Relaxed structures: In0.8125Ga0.1875As/InAs0.5P0.5 on In0.75Al0.25As(001)

Each layer is strained to the substrate's lattice, and an alloy is one quasirandom cell.

A superlattice of the two layers (As38Ga5In43P10), relaxed in r2SCAN:
96
Lattice="8.4584 0 0 0 8.4584 0 0 0 36.0398" pbc="T T T"
Ga 4.251 4.297 0.759
In 8.432 4.255 0.791
In 4.24 8.398 0.753
In 8.438 8.431 0.832
As 2.22 4.245 2.161
As 6.235 4.335 2.258
As 2.142 8.455 2.296
As 6.304 8.348 2.375
In 6.293 2.148 3.749
In 2.169 2.164 3.751
In 2.148 6.304 3.773
Ga 6.294 6.304 3.772
As 0.002 2.12 5.216
As 8.354 6.328 5.152
As 4.319 6.248 5.277
As 4.232 2.215 5.359
Ga 4.252 4.248 6.744
In 8.444 4.241 6.733
In 8.438 8.439 6.737
In 4.244 8.442 6.753
As 2.217 4.243 8.156
As 6.248 4.229 8.183
As 6.334 0.004 8.307
As 2.12 8.455 8.278
In 2.161 2.161 9.783
In 6.305 2.16 9.788
In 2.159 6.308 9.774
In 6.302 6.304 9.779
As 0.001 6.323 11.248
As 8.452 2.136 11.277
As 4.246 2.218 11.412
As 4.231 6.25 11.386
In 8.441 4.247 12.821
Ga 4.247 4.251 12.833
In 4.252 8.448 12.838
In 8.429 8.441 12.785
As 2.21 4.229 14.225
As 2.096 0.007 14.301
As 6.251 4.319 14.309
As 6.355 8.364 14.406
In 2.126 2.138 15.804
In 6.334 2.142 15.815
In 2.13 6.327 15.791
Ga 6.323 6.312 15.794
As 8.361 6.306 17.214
As 0.005 2.143 17.338
As 4.324 6.334 17.25
As 4.225 2.124 17.352
In 4.25 8.432 18.825
In 8.437 8.416 18.791
In 0.016 4.266 18.871
In 4.213 4.256 18.863
P 2.119 4.263 20.33
As 2.108 8.424 20.334
As 6.339 4.243 20.394
As 6.349 8.442 20.381
In 2.113 2.162 21.796
In 6.345 2.11 21.903
In 2.147 6.295 21.878
In 6.304 6.345 21.949
As 0.032 2.131 23.399
As 4.197 2.127 23.395
As 0.019 6.328 23.414
P 4.204 6.326 23.397
In 0.054 0.002 24.925
In 4.222 4.273 24.919
In 4.175 8.409 24.87
In 0.005 4.227 24.972
P 2.128 4.242 26.396
P 6.328 4.243 26.388
P 2.132 8.442 26.396
As 6.328 8.445 26.384
In 2.158 2.113 27.814
In 6.299 2.159 27.861
In 2.116 6.342 27.861
In 6.345 6.299 27.907
As 0.016 2.116 29.339
P 4.211 2.128 29.322
P 0.019 6.335 29.336
P 4.212 6.328 29.325
In 4.222 0.001 30.741
In 4.174 4.226 30.787
In 0.06 4.273 30.84
In 0.008 8.407 30.834
P 2.135 4.232 32.325
As 6.329 4.24 32.281
As 6.305 8.441 32.324
As 2.156 8.453 32.35
In 6.323 2.132 33.82
In 2.141 2.17 33.837
In 2.191 6.285 33.84
In 6.269 6.318 33.862
As 8.445 2.106 35.342
As 0.005 6.352 35.287
As 4.249 2.222 35.425
P 4.226 6.235 35.395
